Relaxed point defects in CdSc2O4 (Fd-3m)

Each is one defect in a periodic cell, named by the atoms that it adds and removes. Nearby atoms may have rearranged, and its site needn't be the most stable one. Unless it was free, the lattice is the bulk crystal's, which may come from another functional.

Cd in place of one O atom (Cd13O47Sc24, charge +4), relaxed in r2SCAN:
84
Lattice="-8.9974 -4.4987 4.4987 -4.4987 4.4987 8.9974 -4.4987 8.9974 -4.4987" pbc="T T T"
Sc -4.509 6.728 -2.219
O -6.586 6.915 -2.1
O -4.605 6.937 -0.138
O -6.569 8.893 -0.133
Sc -2.313 2.344 -0.022
O -11.131 4.427 -0.045
Sc -8.949 4.549 -0.009
Sc -6.692 6.771 -0.018
O -4.366 2.097 0.152
O -6.895 4.665 0.185
O -8.816 6.656 0.217
Cd -7.844 1.127 1.092
Cd -7.856 10.137 1.137
O -4.326 0.129 2.103
O -2.388 2.126 2.101
O -11.374 2.244 2.122
O -6.757 6.615 2.139
O -9.025 4.737 2.177
Cd -11.339 4.858 2.154
Sc -11.233 0.047 2.263
Sc -2.277 0.037 2.275
Sc -4.478 2.236 2.261
Sc -6.693 4.466 2.278
Sc -8.688 6.831 2.292
O -9.138 -0.077 2.387
O -6.614 2.39 2.386
O -13.539 4.427 2.364
O -4.65 4.351 2.421
O -9.171 8.834 2.381
Cd -5.591 -1.149 3.366
Cd -5.541 7.934 3.424
Cd -9.946 3.126 3.556
O -9.19 -2.055 4.305
O -9.172 6.92 4.322
O -11.115 8.835 4.323
O -11.107 -0.077 4.358
O -4.628 2.382 4.38
O -6.624 4.327 4.374
Sc -8.961 -0.057 4.533
Sc -6.706 2.203 4.454
Sc -4.506 4.489 4.533
Sc -13.504 4.55 4.546
O -11.319 4.739 4.469
Sc -8.992 9.045 4.504
O -6.898 9.171 4.63
O -8.863 11.189 4.633
Cd -8.787 -4.055 4.708
O -6.842 0.069 4.685
O -8.76 1.997 4.734
O -13.277 6.657 4.679
Sc -11.202 6.833 4.806
Cd -7.873 5.634 5.622
Cd -12.358 10.138 5.64
Cd -12.403 1.126 5.652
O -6.927 2.068 6.567
O -13.309 4.665 6.6
O -8.866 9.171 6.598
O -8.81 0.07 6.652
Sc -6.75 0.135 6.745
O -4.366 4.664 6.713
O -11.356 6.615 6.737
Sc -9.041 2.204 6.788
Sc -11.217 4.467 6.804
Sc -13.513 6.771 6.802
O -11.108 2.39 6.881
O -9.121 4.327 6.871
O -15.595 6.914 6.911
O -6.641 6.96 6.855
O -13.628 8.893 6.926
Cd -5.745 3.25 7.749
Cd -10.128 -1.148 7.903
Cd -10.071 7.934 7.954
O -11.075 4.351 8.845
O -9.115 2.382 8.867
O -13.634 6.935 8.888
Sc -11.234 2.236 9.017
Sc -8.962 4.489 8.99
Sc -15.715 6.729 8.987
O -13.343 2.097 9.131
O -6.782 4.664 9.129
O -11.391 0.129 9.17
O -11.394 2.125 11.106
Sc -11.22 0.036 11.22
Sc -13.517 2.344 11.183

Cd in place of one O atom (Cd13O47Sc24, charge +3, atomic moments summing to 0.6 μB), loosely relaxed in r2SCAN:
84
Lattice="-8.9974 -4.4987 4.4987 -4.4987 4.4987 8.9974 -4.4987 8.9974 -4.4987" pbc="T T T"
Sc -4.471 6.748 -2.206
Sc -6.754 9.025 -2.21
O -6.568 6.916 -2.089
O -4.591 6.933 -0.127
O -6.554 8.893 -0.124
Sc -2.301 2.31 -0.02
O -11.109 4.427 -0.009
Sc -8.947 4.548 0.025
Sc -6.682 6.766 -0.005
O -4.361 2.075 0.153
O -6.873 4.665 0.181
Cd -13.28 4.883 0.215
O -8.8 6.66 0.212
Cd -7.842 1.11 1.103
Cd -7.84 10.143 1.144
O -4.315 0.11 2.112
O -11.372 2.149 2.123
O -2.385 2.114 2.106
Cd -11.377 5.439 2.118
O -6.761 6.622 2.143
Sc -11.25 0.013 2.245
O -8.925 4.728 2.179
Sc -4.481 2.223 2.266
Sc -6.704 4.475 2.277
Sc -8.718 6.841 2.302
O -9.148 -0.115 2.366
O -6.606 2.386 2.373
O -4.636 4.336 2.426
O -13.504 4.427 2.386
O -9.176 8.859 2.375
Cd -5.596 -1.156 3.379
Cd -5.543 7.925 3.434
Cd -10.039 3.251 3.457
O -9.184 -2.082 4.311
O -11.129 -0.115 4.348
O -9.145 6.946 4.349
O -11.121 8.861 4.319
Sc -6.75 2.203 4.439
O -4.645 2.359 4.383
O -6.614 4.322 4.379
Sc -8.996 -0.046 4.499
Sc -13.47 4.549 4.549
Sc -4.499 4.463 4.533
Sc -9.004 9.074 4.492
O -6.881 0.08 4.644
O -11.317 4.729 4.57
O -6.906 9.171 4.619
O -8.861 11.217 4.635
O -8.834 2.038 4.661
O -13.282 6.661 4.694
Sc -11.192 6.843 4.777
Cd -7.882 5.62 5.613
Cd -12.392 1.11 5.653
Cd -12.351 10.144 5.655
O -6.951 2.022 6.544
O -8.851 0.081 6.614
O -13.313 4.665 6.622
O -8.877 9.172 6.59
Sc -6.778 0.052 6.716
Sc -9.056 2.204 6.745
O -4.36 4.633 6.719
O -11.352 6.622 6.733
Sc -15.705 9.024 6.742
Sc -11.218 4.475 6.791
Sc -13.5 6.767 6.813
O -11.122 2.386 6.89
O -9.116 4.323 6.881
O -15.585 6.915 6.928
O -6.638 6.917 6.858
O -13.619 8.893 6.941
Cd -5.771 3.221 7.724
Cd -10.116 -1.156 7.899
Cd -10.062 7.925 7.952
O -9.112 2.36 8.85
O -11.069 4.335 8.859
O -13.622 6.932 8.903
Sc -11.229 2.223 9.014
Sc -8.961 4.463 8.995
Sc -15.702 6.749 9.024
O -13.342 2.075 9.135
O -6.776 4.633 9.135
O -11.383 0.11 9.181
O -11.389 2.113 11.11
Sc -13.515 2.31 11.195

Sc in place of one O atom (Cd12O47Sc25, charge +1), loosely relaxed in r2SCAN:
84
Lattice="-8.9974 -4.4987 4.4987 -4.4987 4.4987 8.9974 -4.4987 8.9974 -4.4987" pbc="T T T"
Sc -4.61 6.612 -2.325
Sc -6.667 9.008 -2.294
O -6.637 6.875 -2.179
O -4.694 6.799 -0.2
O -6.596 8.791 -0.198
Sc -6.779 6.679 -0.092
Sc -2.214 2.309 0.039
O -11.159 4.241 0.042
Sc -8.997 4.4 -0.038
O -8.871 6.535 0.036
O -6.914 4.552 0.114
O -4.326 2.122 0.176
Cd -7.849 10.07 1.048
Cd -7.888 1.188 1.146
Cd -12.161 6.587 1.359
O -11.447 2.164 2.044
O -6.939 6.56 2.038
O -4.278 0.147 2.146
O -2.319 2.109 2.141
O -9.188 4.607 2.058
Sc -8.966 6.767 2.11
Sc -11.284 4.143 2.203
Sc -6.597 4.472 2.208
Sc -11.238 0.025 2.257
Sc -4.427 2.238 2.274
O -13.449 4.245 2.331
O -9.179 8.841 2.286
O -9.14 -0.072 2.383
O -6.556 2.389 2.37
O -4.573 4.371 2.367
Cd -5.599 -1.062 3.372
Cd -5.647 7.766 3.383
O -9.42 6.913 4.069
Cd -9.178 4.265 4.319
O -6.487 4.325 4.253
O -11.435 4.608 4.298
O -11.205 8.841 4.315
O -9.123 -2.004 4.377
O -11.114 -0.071 4.355
O -4.592 2.39 4.365
Sc -9.029 0.126 4.466
Sc -6.699 2.28 4.479
Sc -13.528 4.401 4.495
Sc -4.463 4.515 4.528
Sc -11.379 6.766 4.525
Sc -9.04 8.895 4.452
O -13.455 6.537 4.621
O -6.936 9.052 4.617
O -8.928 10.993 4.564
O -6.878 0.171 4.654
O -8.815 2.145 4.684
Cd -12.351 1.187 5.608
Cd -12.443 10.069 5.645
Cd -7.757 5.827 5.745
O -8.841 0.167 6.618
O -6.874 2.201 6.623
O -13.379 4.551 6.578
O -4.354 4.683 6.631
O -11.455 6.559 6.554
O -8.876 9.054 6.556
Sc -13.585 6.68 6.711
Sc -6.731 0.222 6.763
Sc -9.018 2.279 6.799
Sc -15.791 9.006 6.832
O -11.128 2.388 6.943
Sc -11.287 4.472 6.902
O -15.672 6.872 6.855
O -13.692 8.79 6.895
O -9.243 4.322 7.013
O -6.51 6.992 6.988
Cd -10.11 7.769 7.844
Cd -10.126 -1.06 7.9
Cd -5.589 3.446 7.909
O -13.691 6.796 8.796
O -9.132 2.388 8.908
O -11.131 4.37 8.924
Sc -15.816 6.609 8.882
Sc -8.97 4.513 9.036
Sc -11.222 2.237 9.072
O -6.867 4.684 9.143
O -11.353 0.147 9.219
O -13.321 2.122 9.174
O -11.356 2.106 11.178
Sc -13.457 2.307 11.287

Sc in place of one O atom (Cd12O47Sc25, charge +3), loosely relaxed in r2SCAN:
84
Lattice="-8.9974 -4.4987 4.4987 -4.4987 4.4987 8.9974 -4.4987 8.9974 -4.4987" pbc="T T T"
Sc -4.594 6.612 -2.26
O -6.628 6.866 -2.147
O -4.685 6.835 -0.16
O -6.608 8.825 -0.188
O -11.188 4.255 -0.076
Sc -8.997 4.449 -0.067
Sc -2.233 2.294 0.01
Sc -6.784 6.725 -0.049
O -8.869 6.571 0.115
O -4.343 2.138 0.163
O -6.939 4.588 0.155
Cd -7.851 1.155 1.107
Cd -7.876 10.078 1.071
Cd -12.329 6.836 1.588
Sc -11.503 4.33 1.886
O -9.326 4.654 2.043
O -4.32 0.154 2.108
O -2.341 2.119 2.122
O -11.382 2.292 2.095
O -6.937 6.565 2.095
Sc -2.215 0.007 2.199
Sc -6.63 4.476 2.229
Sc -8.948 6.741 2.197
Sc -11.205 0.01 2.272
Sc -4.443 2.24 2.267
O -13.517 4.285 2.314
O -9.115 -0.078 2.399
O -6.597 2.402 2.41
O -4.63 4.381 2.389
O -9.13 8.799 2.385
Cd -5.6 7.819 3.347
Cd -5.604 -1.094 3.375
Cd -9.788 3.388 3.746
O -6.634 4.387 4.321
O -9.205 6.792 4.286
O -9.134 -2.037 4.375
O -11.072 -0.068 4.356
O -4.597 2.425 4.369
O -11.425 4.627 4.397
O -11.099 8.809 4.355
Sc -8.971 0.05 4.474
Sc -6.657 2.279 4.515
Sc -13.536 4.45 4.499
Sc -4.493 4.544 4.527
Sc -8.973 8.884 4.527
O -13.382 6.578 4.621
Sc -11.288 6.741 4.564
O -6.875 9.055 4.65
O -8.861 10.988 4.625
O -6.817 0.162 4.713
O -8.718 2.056 4.77
Cd -12.361 1.155 5.622
Cd -12.408 10.087 5.611
Cd -7.839 5.658 5.654
O -13.35 4.593 6.568
O -4.368 4.679 6.614
O -11.399 6.582 6.58
O -8.831 9.067 6.622
O -8.776 0.116 6.659
O -6.827 2.236 6.667
Sc -13.53 6.72 6.711
Sc -6.642 0.273 6.82
Sc -8.976 2.262 6.839
Sc -11.253 4.47 6.782
O -15.633 6.864 6.84
O -11.076 2.388 6.891
O -9.151 4.368 6.854
O -6.593 6.94 6.899
O -13.677 8.833 6.875
Cd -10.164 -1.075 7.935
Cd -10.138 7.831 7.895
Cd -5.519 3.451 7.981
O -11.102 4.385 8.83
O -13.655 6.837 8.806
O -9.129 2.418 8.894
Sc -15.754 6.587 8.862
Sc -11.24 2.272 9.041
Sc -8.979 4.538 8.997
O -6.882 4.685 9.126
O -11.399 0.174 9.174
O -13.342 2.138 9.158
O -11.374 2.122 11.137
Sc -11.287 0.016 11.267
Sc -13.473 2.281 11.276

Sc in place of one O atom (Cd12O47Sc25, charge +5), loosely relaxed in r2SCAN:
84
Lattice="-8.9974 -4.4987 4.4987 -4.4987 4.4987 8.9974 -4.4987 8.9974 -4.4987" pbc="T T T"
Sc -4.491 6.714 -2.054
Sc -6.711 8.962 -2.139
O -6.593 6.866 -2.001
O -11.099 4.655 -0.08
Sc -2.166 2.3 0.047
Sc -8.922 4.477 0.009
O -4.658 6.869 0.004
O -6.588 8.835 -0.031
Sc -6.78 6.763 0.085
O -4.208 2.149 0.15
O -6.875 4.645 0.186
Sc -11.039 6.815 0.151
O -9.003 6.605 0.277
Cd -13.158 4.889 0.647
Cd -7.571 10.423 0.906
Cd -7.964 1.264 1.025
O -4.199 0.212 2.068
O -11.381 2.111 2.135
O -2.278 2.113 2.156
Sc -4.347 2.319 2.249
O -8.79 4.506 2.169
O -6.908 6.577 2.197
O -10.982 6.984 2.237
Sc -11.178 0.02 2.283
Sc -6.654 4.445 2.263
O -9.054 -0.088 2.397
O -6.511 2.273 2.4
O -4.582 4.384 2.427
Sc -8.934 6.46 2.397
Cd -6.176 -0.229 2.543
O -13.612 4.286 2.574
Cd -10.164 3.352 3.44
Cd -5.602 7.88 3.405
O -11.059 8.893 4.331
O -8.865 -2.066 4.397
O -11.036 -0.109 4.383
O -4.6 2.431 4.379
O -6.567 4.354 4.388
O -9.129 6.973 4.374
Sc -9.002 0.082 4.501
Sc -6.687 2.296 4.522
Sc -4.463 4.562 4.531
Sc -11.263 6.751 4.532
O -8.78 2.13 4.633
Sc -13.446 4.473 4.629
O -6.943 9.161 4.641
O -6.815 -0.037 4.677
O -11.339 4.68 4.717
O -13.349 6.618 4.675
O -8.886 11.15 4.72
Sc -9.028 9.016 4.791
Cd -7.802 5.69 5.631
Cd -12.296 1.15 5.692
Cd -12.348 10.179 5.674
O -8.919 0.204 6.622
O -6.859 2.036 6.58
O -11.362 6.683 6.617
Sc -8.998 2.352 6.725
O -13.308 4.691 6.722
O -4.31 4.678 6.673
O -8.818 9.112 6.735
Sc -6.978 0.019 6.838
Sc -11.2 4.59 6.834
Sc -13.473 6.793 6.764
Sc -15.676 9.044 6.75
O -11.067 2.471 6.943
O -9.072 4.43 6.894
O -6.53 6.919 6.934
O -13.598 8.888 6.924
O -15.615 6.966 6.967
Cd -5.634 3.285 7.756
Cd -10.089 -1.09 7.924
Cd -10.101 7.837 7.98
O -9.051 2.437 8.844
O -13.72 6.951 8.858
Sc -11.158 2.282 8.992
O -10.986 4.419 9.008
Sc -8.814 4.533 8.961
Sc -15.784 6.724 9.043
O -11.334 0.197 9.192
O -13.272 2.161 9.172
O -6.65 4.663 9.184
Sc -13.478 2.284 11.226
O -11.309 2.183 11.349

Sc in place of one O atom (Cd12O47Sc25, charge +4, atomic moments summing to 0.5 μB), loosely relaxed in r2SCAN:
84
Lattice="-8.9974 -4.4987 4.4987 -4.4987 4.4987 8.9974 -4.4987 8.9974 -4.4987" pbc="T T T"
Sc -4.485 6.722 -2.064
Sc -6.716 9.001 -2.099
O -6.591 6.889 -2.004
O -11.104 4.64 -0.087
Sc -2.171 2.303 0.037
Sc -8.912 4.494 -0.001
O -4.659 6.884 0
O -6.615 8.888 -0.007
O -4.214 2.153 0.147
Sc -11.045 6.799 0.14
Sc -6.775 6.802 0.076
O -6.868 4.659 0.173
O -9.004 6.614 0.247
Cd -13.171 4.877 0.641
Cd -7.964 1.27 1.024
Cd -8.014 10.004 1.33
O -4.201 0.212 2.065
O -11.369 2.13 2.141
O -2.266 2.13 2.128
O -8.781 4.564 2.161
O -6.875 6.577 2.183
O -10.994 6.966 2.223
Sc -11.176 0.039 2.28
Sc -4.329 2.313 2.279
Sc -6.649 4.462 2.255
O -9.046 -0.089 2.399
O -6.505 2.279 2.396
O -4.57 4.376 2.429
Sc -8.914 6.551 2.378
Cd -6.172 -0.242 2.539
O -13.62 4.303 2.58
Cd -10.141 3.385 3.432
Cd -5.599 7.885 3.408
O -11.053 8.899 4.34
O -8.871 -2.076 4.391
O -11.037 -0.105 4.385
O -4.562 2.397 4.404
O -6.552 4.347 4.382
O -9.112 6.972 4.377
Sc -8.999 0.078 4.516
Sc -6.665 2.295 4.514
Sc -4.436 4.519 4.534
Sc -11.248 6.753 4.531
O -8.78 2.127 4.627
Sc -13.479 4.501 4.632
O -6.821 -0.051 4.66
O -11.343 4.68 4.72
O -13.319 6.63 4.667
Sc -8.997 9.04 4.696
O -6.898 9.181 4.658
O -8.868 11.194 4.738
Cd -7.798 5.677 5.625
Cd -12.302 1.157 5.688
Cd -12.34 10.181 5.676
O -8.871 0.189 6.631
O -6.88 2.067 6.568
O -11.367 6.681 6.619
Sc -8.993 2.33 6.725
O -13.304 4.692 6.723
O -4.314 4.675 6.669
Sc -13.509 6.791 6.743
Sc -15.686 9.007 6.732
O -8.814 9.127 6.684
Sc -6.89 0.033 6.829
Sc -11.199 4.591 6.828
O -11.067 2.467 6.943
O -9.07 4.422 6.894
O -15.637 6.94 6.929
O -6.533 6.927 6.921
O -13.604 8.887 6.911
Cd -5.624 3.269 7.753
Cd -10.091 -1.105 7.935
Cd -10.088 7.854 7.952
O -9.051 2.44 8.847
O -13.707 6.966 8.851
Sc -11.16 2.284 8.994
O -10.985 4.422 9.009
Sc -8.804 4.536 8.961
Sc -15.767 6.746 9.025
O -11.322 0.213 9.182
O -13.272 2.15 9.167
O -6.648 4.666 9.179
Sc -13.478 2.281 11.218
O -11.314 2.177 11.34

Sc in place of one Cd atom (Cd25O104Sc53, charge +1), relaxed in r2SCAN:
182
Lattice="13.496 4.4987 0 4.4987 0 13.496 0 -13.496 4.4987" pbc="T T T"
Cd 10.133 1.129 1.126
O 2.113 -2.381 2.112
O 11.118 -2.401 2.118
O 4.63 0.136 2.113
O 13.634 0.154 2.113
Sc 13.509 2.243 2.238
Sc 2.253 -4.5 2.251
Sc 9.003 -2.254 2.253
Sc 6.752 -0.005 2.252
O 4.358 -4.636 2.389
O 6.891 -2.11 2.389
O 8.861 -0.138 2.382
O 11.413 2.413 2.374
Cd 7.874 -5.626 3.377
Cd 3.389 -1.14 3.388
Cd 12.375 -1.126 3.375
O 13.375 2.412 4.333
O 6.892 -9.138 4.364
O 4.357 -6.612 4.362
O 11.412 -4.663 4.376
O 2.386 -4.642 4.36
O 8.868 -2.11 4.362
O 6.892 -0.137 4.357
Sc 9.001 -9.002 4.497
Sc 11.245 -6.758 4.513
Sc 2.251 -6.749 4.497
O 13.451 -6.701 4.452
Sc 4.502 -4.501 4.501
Sc 13.508 -4.496 4.509
Sc 6.757 -2.251 4.503
Sc 9.006 0.003 4.492
Sc 11.258 2.257 4.491
O 4.629 -11.385 4.637
O 2.112 -8.868 4.636
O 11.12 -8.861 4.638
O 9.156 -6.888 4.64
O 6.613 -4.361 4.641
O 4.646 -2.393 4.643
O 13.633 -2.406 4.637
O 2.114 0.136 4.628
O 11.119 0.15 4.63
O 9.151 2.117 4.626
Sc 1.124 -12.373 5.623
Cd 5.618 -7.88 5.627
Cd 10.127 -3.384 5.624
Cd 5.62 1.123 5.614
Cd 14.619 1.129 5.618
O 6.593 -11.386 6.61
O 9.154 -8.862 6.611
O 2.11 -6.907 6.611
O 11.119 -6.887 6.614
O 4.638 -4.363 6.61
O 13.632 -4.372 6.611
O 6.613 -2.391 6.612
O 9.14 0.144 6.601
O 11.116 2.116 6.596
Sc 4.502 -11.26 6.738
Sc 2.238 -8.996 6.737
Sc 11.244 -8.988 6.739
Sc 2.252 -0.004 6.748
Sc 11.249 0.002 6.744
Sc 9.002 2.253 6.74
O 2.297 -11.202 6.794
O 13.451 -9.046 6.795
Sc 8.998 -6.746 6.756
Sc 6.749 -4.502 6.751
Sc 4.503 -2.253 6.751
Sc 13.491 -2.252 6.753
O 4.335 -9.164 6.872
O 6.891 -6.616 6.885
O 8.861 -4.641 6.894
O 2.389 -2.109 6.884
O 11.384 -2.11 6.886
O 4.361 -0.136 6.891
O 13.361 -0.144 6.881
Cd 7.873 -10.123 7.869
Cd 3.373 -5.625 7.872
Cd 12.354 -5.606 7.893
Cd 7.875 -1.118 7.868
O 4.334 -11.125 8.833
O 2.374 -9.164 8.833
O 11.414 -9.123 8.834
O 8.857 -6.609 8.862
O 6.88 -4.64 8.863
O 4.361 -2.109 8.861
O 13.351 -2.114 8.857
O 11.38 -0.136 8.856
Sc 2.239 -11.258 9.003
Sc 4.492 -9.009 8.988
Sc 13.509 -8.988 9.001
Sc 6.743 -6.752 8.997
Sc 8.987 -4.494 9.008
Sc 11.238 -2.243 9
Sc 4.496 -0.003 8.999
Sc 13.492 -0.001 8.996
Sc 15.745 2.243 8.995
O 6.599 -8.866 9.127
O 4.63 -6.903 9.13
O 13.634 -6.886 9.126
O 11.096 -4.351 9.148
O 15.603 0.134 9.136
O 13.635 2.108 9.134
O 9.125 -2.379 9.151
O 6.61 0.136 9.153
Cd 10.131 -7.874 10.116
Cd 5.623 -3.37 10.131
Cd 14.62 -3.382 10.115
Cd 10.115 1.122 10.127
O 4.632 -8.871 11.094
O 13.635 -8.859 11.089
O 6.603 -6.894 11.104
O 15.609 -6.887 11.091
O 9.126 -4.346 11.12
O 11.094 -2.378 11.117
O 4.636 0.137 11.118
O 13.632 0.136 11.107
O 15.603 2.101 11.104
Sc 6.748 -9.002 11.24
Sc 4.494 -6.756 11.243
Sc 13.492 -6.743 11.246
Sc 6.738 0.012 11.242
Sc 15.742 -0.009 11.247
Sc 13.495 2.245 11.245
Sc 11.242 -4.49 11.257
Sc 8.988 -2.24 11.257
O 6.886 -11.114 11.383
O 8.86 -9.135 11.378
O 11.386 -6.604 11.384
O 4.36 -4.643 11.387
O 13.357 -4.637 11.388
O 6.871 -2.085 11.412
O 15.881 -2.12 11.387
O 8.833 -0.123 11.414
O 11.383 2.386 11.388
Cd 3.374 -10.125 12.371
Cd 12.373 -10.12 12.372
Cd 7.867 -5.63 12.37
Cd 12.376 -1.129 12.378
Cd 16.857 3.358 12.358
O 8.858 -11.111 13.352
O 6.886 -9.142 13.352
O 15.884 -9.136 13.353
O 4.367 -6.613 13.359
O 13.364 -6.614 13.354
O 11.388 -4.634 13.364
O 8.833 -2.086 13.374
O 15.887 -0.145 13.36
O 6.794 -0.049 13.45
O 13.355 2.386 13.361
Sc 6.752 -11.246 13.492
Sc 9 -8.997 13.49
Sc 11.248 -6.746 13.496
Sc 4.496 -4.504 13.493
Sc 13.502 -4.504 13.501
Sc 6.738 -2.257 13.507
Sc 15.752 -2.257 13.5
Sc 9.002 0.01 13.509
Sc 11.247 2.25 13.493
O 11.11 -8.856 13.634
O 9.138 -6.886 13.634
O 15.616 -4.37 13.648
O 6.61 -4.345 13.635
O 4.636 -2.383 13.633
O 13.642 -2.395 13.641
O 11.091 0.136 13.635
O 4.636 -11.385 13.652
Cd 5.625 -7.885 14.625
Cd 14.628 -7.872 14.629
Cd 10.118 -3.367 14.621
O 6.612 -11.385 15.615
O 9.14 -8.855 15.6
O 11.11 -6.888 15.607
O 13.649 -4.368 15.615
Sc 4.51 -11.259 15.742
Sc 11.248 -8.997 15.743
Sc 9.001 -6.747 15.745
Sc 15.755 -4.508 15.755
O 4.377 -9.163 15.91
O 13.361 -9.138 15.888
O 6.884 -6.607 15.885
O 15.91 -6.625 15.912
Cd 7.887 -10.109 16.856

Cd in place of one Sc atom (Cd27O104Sc51, charge -1), loosely relaxed in r2SCAN:
182
Lattice="13.496 4.4987 0 4.4987 0 13.496 0 -13.496 4.4987" pbc="T T T"
Cd 10.116 1.128 1.129
O 2.115 -2.384 2.112
O 11.103 -2.392 2.111
O 4.643 0.11 2.084
O 13.635 0.151 2.12
Sc 2.249 -4.496 2.248
Sc 8.994 -2.253 2.249
Sc 6.743 0.001 2.248
Sc 13.502 2.258 2.258
O 4.36 -4.634 2.387
O 6.888 -2.112 2.388
O 8.858 -0.143 2.389
O 11.386 2.388 2.388
Cd 7.874 -5.623 3.381
Cd 3.375 -1.107 3.378
Cd 12.367 -1.121 3.366
O 11.378 -4.638 4.347
O 6.898 -9.136 4.363
O 4.358 -6.599 4.357
O 13.354 -6.606 4.352
O 2.386 -4.635 4.357
O 8.857 -2.113 4.358
O 6.89 -0.143 4.358
O 13.346 2.38 4.365
Sc 6.744 -11.247 4.501
Sc 9.003 -8.999 4.5
Sc 2.247 -6.751 4.495
Sc 11.249 -6.745 4.499
Sc 4.495 -4.494 4.499
Sc 13.492 -4.488 4.486
Sc 6.747 -2.247 4.498
Sc 8.994 -0.002 4.5
Sc 11.24 2.243 4.498
O 4.645 -11.411 4.61
O 2.086 -8.851 4.607
O 11.114 -8.858 4.639
O 9.141 -6.888 4.636
O 6.608 -4.356 4.636
O 4.637 -2.383 4.637
O 13.631 -2.376 4.632
O 2.081 0.11 4.647
O 11.105 0.133 4.639
O 9.136 2.101 4.64
Cd 1.107 -12.388 5.605
Cd 5.631 -7.861 5.62
Cd 10.132 -3.368 5.618
Cd 5.632 1.121 5.634
Cd 14.621 1.126 5.622
O 6.611 -11.391 6.605
O 9.142 -8.859 6.604
O 2.107 -6.885 6.602
O 11.114 -6.886 6.607
O 4.639 -4.354 6.603
O 13.606 -4.353 6.58
O 6.61 -2.386 6.606
O 9.136 0.136 6.61
O 11.107 2.106 6.609
Sc 4.482 -11.252 6.744
O 4.314 -9.183 6.707
Sc 2.243 -9.011 6.741
Sc 6.751 -4.5 6.75
Sc 13.5 -2.253 6.746
Sc 4.5 -2.25 6.749
Sc 11.245 -0.001 6.748
Sc 15.743 4.498 6.746
Sc 11.246 -8.995 6.752
Sc 9.001 -6.748 6.751
O 2.366 -11.128 6.867
O 13.353 -9.136 6.895
O 6.895 -6.604 6.884
O 8.865 -4.635 6.871
O 2.389 -2.115 6.89
O 11.387 -2.107 6.888
O 4.358 -0.145 6.894
O 13.357 -0.137 6.885
Cd 7.875 -10.131 7.865
Cd 3.365 -5.62 7.862
Cd 12.388 -5.623 7.873
Cd 7.872 -1.126 7.875
O 4.311 -11.289 8.814
O 2.206 -9.183 8.812
O 8.889 -6.584 8.85
O 6.917 -4.61 8.849
O 11.37 -9.145 8.861
O 4.361 -2.115 8.86
O 13.359 -2.101 8.857
O 11.389 -0.135 8.858
Sc 2.241 -11.252 8.984
Cd 4.499 -8.998 8.998
Sc 13.483 -9.004 9.012
Sc 6.756 -6.743 9.011
Sc 9.012 -4.492 8.981
Sc 11.256 -2.246 8.999
Sc 4.499 -0.002 8.998
Sc 13.5 0.004 8.994
Sc 15.748 2.246 8.999
O 13.604 -6.913 9.146
O 11.125 -4.352 9.134
O 9.149 -2.38 9.13
O 6.609 0.137 9.138
O 15.603 0.143 9.139
O 13.636 2.113 9.137
O 6.79 -8.812 9.185
O 4.686 -6.706 9.182
Cd 10.106 -7.875 10.122
Cd 5.623 -3.394 10.117
Cd 14.617 -3.365 10.132
Cd 10.127 1.121 10.13
O 13.628 -8.863 11.122
O 6.63 -6.867 11.128
O 15.599 -6.894 11.111
O 9.141 -4.36 11.099
O 11.108 -2.389 11.109
O 4.638 0.136 11.109
O 13.634 0.142 11.106
O 15.605 2.112 11.109
Sc 13.493 -6.75 11.244
Sc 11.247 -4.502 11.245
Sc 8.993 -2.256 11.238
Sc 6.75 -0.004 11.246
Sc 13.498 2.251 11.246
Sc 8.994 -11.243 11.25
Sc 6.753 -8.983 11.256
O 4.683 -8.812 11.289
Sc 4.514 -6.741 11.251
Sc 15.749 -0.001 11.25
O 6.89 -11.11 11.393
O 8.887 -9.143 11.416
O 11.38 -6.611 11.389
O 4.354 -4.608 11.412
O 13.352 -4.639 11.392
O 6.883 -2.116 11.382
O 15.883 -2.105 11.391
O 8.859 -0.15 11.376
O 11.39 2.392 11.385
Cd 3.365 -10.135 12.373
Cd 12.361 -10.127 12.378
Cd 7.891 -5.608 12.388
Cd 12.378 -1.129 12.368
Cd 16.872 3.37 12.371
O 8.858 -2.122 13.345
O 8.862 -11.12 13.364
O 6.912 -9.143 13.389
O 15.885 -9.141 13.359
O 4.354 -6.583 13.386
O 13.354 -6.61 13.359
O 11.381 -4.638 13.358
O 6.89 -0.145 13.353
O 15.873 -0.137 13.363
O 13.358 2.388 13.355
Sc 6.748 -11.243 13.499
Sc 9.004 -9.008 13.51
Sc 11.244 -6.749 13.496
Sc 4.49 -4.491 13.505
Sc 13.494 -4.501 13.494
Sc 6.749 -2.251 13.495
Sc 15.751 -2.251 13.495
Sc 9.006 -0.007 13.489
O 4.638 -11.394 13.639
O 9.14 -6.89 13.643
O 6.607 -4.356 13.639
O 15.598 -4.361 13.634
O 4.639 -2.378 13.647
O 13.635 -2.39 13.637
O 11.12 0.135 13.631
O 11.116 -8.858 13.65
Cd 5.622 -7.873 14.608
Cd 14.62 -7.875 14.616
Cd 10.121 -3.37 14.621
O 6.61 -11.391 15.611
O 9.145 -8.858 15.623
O 11.11 -6.883 15.611
O 13.628 -4.362 15.605
Sc 4.5 -11.248 15.743
Sc 15.74 -4.503 15.737
Sc 11.252 -8.992 15.757
Sc 8.997 -6.747 15.75
O 4.351 -9.137 15.869
O 13.364 -9.136 15.887
O 6.887 -6.605 15.88
O 15.882 -6.613 15.882
Cd 7.873 -10.123 16.883
